Relaxed structures: F-43m CuI(110) on C2/m Ga2O3(100)

3 cells of CuI(110) on 4 of Ga2O3(100), with [001] along [001]; the film is strained by −3.0% and −4.2% in the plane and +3.6% along its normal. The learned potential PET-MAD placed the film on the substrate, for up to three pairs of terminations. DFT then relaxed up to 6 Å on each side of the interface, with the rest of the substrate held and the rest of the film rigid, and the same atoms of each slab alone.

The interface (27 Cu, 64 Ga, 27 I and 96 O atoms), relaxed in r2SCAN+rVV10:
214
Lattice="0 5.807 0 -12.1587 0 0 0 0 56" pbc="T T F"
O -10.641 1.219 6.593
O -7.601 1.219 6.593
O -4.562 1.219 6.593
O -1.522 1.219 6.593
O -10.639 4.522 6.611
O -7.599 4.522 6.611
O -4.56 4.522 6.611
O -1.52 4.522 6.611
Ga -9.121 5.777 6.87
Ga -6.081 5.777 6.87
Ga -3.042 5.777 6.87
Ga -0.002 5.777 6.87
Ga -10.639 2.866 7.47
Ga -7.6 2.866 7.47
Ga -4.56 2.866 7.47
Ga -1.52 2.866 7.47
O -9.12 2.854 8.532
O -6.08 2.854 8.532
O -3.04 2.854 8.532
O 0 2.854 8.532
O -9.119 5.8 8.761
O -6.079 5.8 8.761
O -3.04 5.8 8.761
O 0 5.8 8.761
Ga -10.639 5.769 9.775
Ga -7.599 5.769 9.775
Ga -4.559 5.769 9.775
Ga -1.52 5.769 9.775
Ga -9.121 2.958 10.481
Ga -6.081 2.958 10.481
Ga -3.042 2.958 10.481
Ga -0.002 2.958 10.481
O -10.641 4.153 10.616
O -7.601 4.153 10.616
O -4.561 4.153 10.616
O -1.522 4.153 10.616
O -10.64 1.573 10.685
O -7.6 1.573 10.685
O -4.561 1.573 10.685
O -1.521 1.573 10.685
O -9.119 2.749 12.505
O -6.079 2.749 12.505
O -3.04 2.749 12.505
O 0 2.749 12.505
O -9.119 0.141 12.593
O -6.079 0.141 12.593
O -3.04 0.141 12.593
O 0 0.141 12.593
Ga -10.639 1.353 12.673
Ga -7.599 1.353 12.673
Ga -4.559 1.353 12.673
Ga -1.52 1.353 12.673
Ga -9.119 4.341 13.48
Ga -6.079 4.341 13.48
Ga -3.04 4.341 13.48
Ga 0 4.341 13.48
O -10.639 4.299 14.519
O -7.599 4.299 14.519
O -4.559 4.299 14.519
O -1.52 4.299 14.519
O -10.639 1.485 14.603
O -7.599 1.485 14.603
O -4.559 1.485 14.603
O -1.52 1.485 14.603
Ga -9.119 1.442 15.642
Ga -6.079 1.442 15.642
Ga -3.04 1.442 15.642
Ga 0 1.442 15.642
Ga -10.639 4.431 16.449
Ga -7.599 4.431 16.449
Ga -4.559 4.431 16.449
Ga -1.52 4.431 16.449
O -9.119 5.643 16.529
O -6.079 5.643 16.529
O -3.04 5.643 16.529
O 0 5.643 16.529
O -9.119 3.035 16.617
O -6.079 3.035 16.617
O -3.04 3.035 16.617
O 0 3.035 16.617
O -10.639 4.206 18.446
O -7.599 4.206 18.446
O -4.559 4.206 18.446
O -1.52 4.206 18.446
O -10.639 1.599 18.534
O -7.599 1.599 18.534
O -4.559 1.599 18.534
O -1.52 1.599 18.534
Ga -9.119 2.811 18.614
Ga -6.079 2.811 18.614
Ga -3.04 2.811 18.614
Ga 0 2.811 18.614
Ga -10.639 5.799 19.422
Ga -7.599 5.799 19.422
Ga -4.559 5.799 19.422
Ga -1.52 5.799 19.422
O -9.119 2.943 20.544
O -6.079 2.943 20.544
O -3.04 2.943 20.544
O 0 2.943 20.544
O -9.119 5.756 20.46
O -6.079 5.756 20.46
O -3.04 5.756 20.46
O 0 5.756 20.46
Ga -10.639 2.9 21.583
Ga -7.599 2.9 21.583
Ga -4.559 2.9 21.583
Ga -1.52 2.9 21.583
Ga -9.119 0.081 22.391
Ga -6.079 0.081 22.391
Ga -3.04 0.081 22.391
Ga 0 0.081 22.391
O -10.639 1.293 22.471
O -7.599 1.293 22.471
O -4.559 1.293 22.471
O -1.52 1.293 22.471
O -10.639 4.492 22.559
O -7.599 4.492 22.559
O -4.559 4.492 22.559
O -1.52 4.492 22.559
O 0.001 3.083 24.443
O -9.109 5.665 24.384
O -6.078 5.667 24.387
O -3.048 5.665 24.384
O 0.001 5.66 24.378
O -9.111 3.085 24.453
O -6.078 3.089 24.455
O -3.046 3.084 24.454
Ga -10.637 4.278 24.57
Ga -7.599 4.284 24.572
Ga -4.558 4.284 24.573
Ga -1.52 4.278 24.57
Ga -9.111 1.47 25.298
Ga -6.078 1.474 25.295
Ga -3.047 1.47 25.299
Ga 0.001 1.469 25.285
O -10.636 1.436 26.295
O -1.52 1.436 26.296
O -7.589 1.453 26.325
O -4.568 1.453 26.326
O -10.634 4.37 26.513
O -7.594 4.378 26.534
O -4.563 4.378 26.535
O -1.524 4.37 26.514
Ga -9.125 4.355 27.587
Ga -6.079 4.408 27.58
Ga -3.032 4.354 27.588
Ga 0.001 4.362 27.567
Ga -10.65 1.45 28.188
Ga -7.636 1.437 28.215
Ga -4.522 1.437 28.217
Ga -1.507 1.45 28.189
O -9.136 0.201 28.432
O -3.02 0.201 28.434
O 0.001 0.207 28.42
O -9.124 2.7 28.436
O -3.033 2.701 28.438
O 0.001 2.704 28.408
O -6.079 0.248 28.464
O -6.08 2.759 28.536
Cu -6.117 3.426 30.451
I -0.036 4.346 31.41
I -8.164 4.477 31.433
I -4.058 4.484 31.42
Cu -10.155 3.286 32.393
Cu -2.081 3.291 32.397
I -6.097 1.539 33.607
Cu -0.018 5.465 33.694
Cu -7.957 5.606 33.743
Cu -4.237 5.601 33.739
I -10.136 1.281 33.848
I -2.064 1.282 33.847
Cu -6.1 2.636 35.902
I -8.096 4.284 35.944
I -4.105 4.285 35.944
Cu -10.123 2.724 35.962
Cu -2.079 2.723 35.961
I -0.022 4.254 35.963
I -10.154 1.371 38.14
I -6.101 1.371 38.14
I -2.048 1.371 38.14
Cu -8.127 5.616 38.14
Cu -4.074 5.616 38.14
Cu -0.021 5.616 38.14
Cu -10.154 2.713 40.334
Cu -6.101 2.713 40.334
Cu -2.048 2.713 40.334
I -8.127 4.274 40.333
I -4.074 4.274 40.333
I -0.021 4.274 40.333
I -10.154 1.371 42.526
I -6.101 1.371 42.526
I -2.048 1.371 42.526
Cu -8.127 5.616 42.527
Cu -4.074 5.616 42.527
Cu -0.021 5.616 42.527
I -8.126 4.248 44.7
I -4.073 4.248 44.7
I -0.02 4.248 44.7
Cu -10.151 2.665 44.755
Cu -6.098 2.665 44.755
Cu -2.046 2.665 44.755
I -10.15 1.266 46.87
I -6.098 1.266 46.87
I -2.045 1.266 46.87
Cu -8.122 5.314 47.06
Cu -4.069 5.314 47.06
Cu -0.016 5.314 47.06
Cu -10.162 3.54 48.044
Cu -6.109 3.54 48.044
Cu -2.056 3.54 48.044
I -8.135 4.292 49.373
I -4.082 4.292 49.373
I -0.029 4.292 49.373

The strained slab of F-43m CuI(110) alone (27 Cu and 27 I atoms), relaxed in r2SCAN+rVV10:
54
Lattice="0 5.807 0 -12.1587 0 0 0 0 32" pbc="T T F"
I -8.134 4.345 6.961
I -4.08 4.343 6.961
I -0.028 4.339 6.967
Cu -10.158 3.615 8.318
Cu -6.107 3.604 8.304
Cu -2.056 3.557 8.27
Cu -8.123 5.368 9.272
Cu -4.081 5.369 9.271
Cu -0.001 5.373 9.273
I -10.146 1.325 9.463
I -6.101 1.321 9.462
I -2.044 1.305 9.467
Cu -10.15 2.722 11.577
Cu -6.098 2.72 11.575
Cu -2.045 2.718 11.574
I -8.125 4.301 11.633
I -4.072 4.299 11.633
I -0.021 4.299 11.633
I -10.153 1.422 13.806
I -6.101 1.422 13.806
I -2.048 1.422 13.806
Cu -8.127 5.668 13.806
Cu -4.074 5.668 13.806
Cu -0.021 5.668 13.806
Cu -10.153 2.765 15.999
Cu -6.101 2.765 15.999
Cu -2.048 2.765 15.999
I -8.127 4.326 15.999
I -4.074 4.326 15.999
I -0.021 4.326 15.999
I -10.153 1.422 18.192
I -6.101 1.422 18.192
I -2.048 1.422 18.192
Cu -8.127 5.668 18.193
Cu -4.074 5.668 18.193
Cu -0.021 5.668 18.193
Cu -10.151 2.717 20.421
Cu -6.098 2.717 20.421
Cu -2.045 2.717 20.421
I -8.126 4.3 20.366
I -4.073 4.3 20.366
I -0.02 4.3 20.366
I -10.15 1.318 22.535
I -6.097 1.318 22.535
I -2.044 1.318 22.535
Cu -8.122 5.366 22.726
Cu -4.069 5.366 22.726
Cu -0.016 5.366 22.726
Cu -10.162 3.592 23.71
Cu -6.109 3.592 23.71
Cu -2.056 3.592 23.71
I -8.135 4.344 25.039
I -4.082 4.344 25.039
I -0.029 4.344 25.039
